Relaxed crystal structures

Nb6FeAl (Pm-3), relaxed in r2SCAN+rVV10:
{"group": "Pm-3", "cell": {"a": 5.127}, "sites": [["Nb", "6f", 0.2437, 0, 0.5], ["Fe", "1a", 0, 0, 0], ["Al", "1b", 0.5, 0.5, 0.5]]}

NbFe4Au (F-43m), relaxed in r2SCAN+rVV10:
{"group": "F-43m", "cell": {"a": 6.843}, "sites": [["Nb", "4a", 0, 0, 0], ["Fe", "16e", 0.626, 0.626, 0.626], ["Au", "4c", 0.25, 0.25, 0.25]]}

Nb6FePt (Pm-3), relaxed in r2SCAN+rVV10:
{"group": "Pm-3", "cell": {"a": 5.128}, "sites": [["Nb", "6f", 0.2471, 0, 0.5], ["Fe", "1a", 0, 0, 0], ["Pt", "1b", 0.5, 0.5, 0.5]]}

Nb6FeAl (Pm-3), relaxed in rev-vdW-DF2:
{"group": "Pm-3", "cell": {"a": 5.105}, "sites": [["Nb", "6f", 0.2438, 0, 0.5], ["Fe", "1a", 0, 0, 0], ["Al", "1b", 0.5, 0.5, 0.5]]}

TaNb2VTe8 (R3m), relaxed in r2SCAN+rVV10:
{"group": "R3m", "cell": {"a": 3.686, "c": 83.108}, "sites": [["Ta", "3a", 0, 0, 0], ["Nb", "3a", 0, 0, 0.249], ["Nb", "3a", 0, 0, 0.7511], ["V", "3a", 0, 0, 0.5002], ["Te", "3a", 0, 0, 0.0624], ["Te", "3a", 0, 0, 0.1064], ["Te", "3a", 0, 0, 0.3115], ["Te", "3a", 0, 0, 0.3552], ["Te", "3a", 0, 0, 0.5605], ["Te", "3a", 0, 0, 0.6045], ["Te", "3a", 0, 0, 0.8131], ["Te", "3a", 0, 0, 0.8541]]}

TaNb2VTe8 (C2/m), relaxed in r2SCAN+rVV10:
{"group": "C2/m", "cell": {"a": 12.844, "b": 7.421, "c": 6.874, "beta": 89.99}, "sites": [["Ta", "2a", 0, 0, 0], ["V", "2b", 0, 0.5, 0], ["Nb", "4e", 0.25, 0.25, 0], ["Te", "4i", 0.1661, 0, 0.2632], ["Te", "4i", 0.6641, 0, 0.2578], ["Te", "8j", 0.4183, 0.2473, 0.2567]]}

NbRhSb (Pnma), relaxed in r2SCAN+rVV10:
{"group": "Pnma", "cell": {"a": 6.478, "b": 4.255, "c": 7.676}, "sites": [["Nb", "4c", 0.0294, 0.25, 0.6944], ["Rh", "4c", 0.1452, 0.25, 0.0588], ["Sb", "4c", 0.7487, 0.25, 0.1162]]}
